Relaxed surfaces of HoPaO4 (P4/mmm)

Miller indices refer to the conventional cell with roughly a = 3.8 Å, c = 5.3 Å. A slab's termination, or an adsorbate's site, needn't be the most stable one. Unless it was free, the lattice is the bulk crystal's, which may come from another functional.

A (101) slab (3 Ho, 12 O and 3 Pa atoms), relaxed in PBEsol:
18
Lattice="3.7586 0 0 0 6.5031 0 0 0 23.2172" pbc="T T F"
O 0 0.11 7.753
O 1.879 3.104 7.789
Pa 1.879 1.104 8.547
Ho 0 4.291 8.583
O 0 2.124 9.342
O 1.879 5.446 9.321
O 1.879 1.021 10.834
O 0 4.373 10.831
Ho 0 2.158 11.609
Pa 1.879 5.41 11.609
O 1.879 3.296 12.383
O 0 6.447 12.386
O 0 2.192 13.875
O 1.879 5.374 13.897
Ho 0 0.026 14.634
Pa 1.879 3.212 14.67
O 1.879 1.213 15.428
O 0 4.206 15.465

A (101) slab (6 Ho, 24 O and 6 Pa atoms), relaxed in HSE06+D4 with the first 20 atoms held:
36
Lattice="3.7586 6.5031 0 -3.7586 6.5031 0 0 0 23.2172" pbc="T T F"
O 0 0.11 6.503
O 0 6.614 6.503
O -1.879 9.607 6.539
O 1.879 9.607 6.539
Ho 0 4.291 7.333
Pa -1.879 7.608 7.297
Pa 1.879 7.608 7.297
Ho 0 10.794 7.333
O 0 2.124 8.092
O -1.879 5.446 8.071
O 1.879 5.446 8.071
O 0 8.628 8.092
O 0 4.373 9.581
O -1.879 7.524 9.584
O 1.879 7.524 9.584
O 0 10.876 9.581
Ho 0 2.158 10.359
Pa -1.879 5.41 10.359
Pa 1.879 5.41 10.359
Ho 0 8.662 10.359
O 0 6.44 11.139
O 0 12.944 11.139
O -1.879 3.299 11.163
O 1.879 3.299 11.163
O 0 2.196 12.651
O -1.879 5.385 12.669
O 1.879 5.385 12.669
O 0 8.699 12.651
Ho 0 0.024 13.45
Ho 0 6.528 13.45
Pa -1.879 9.721 13.451
Pa 1.879 9.721 13.451
O 0 4.215 14.273
O -1.879 7.733 14.254
O 1.879 7.733 14.254
O 0 10.718 14.273
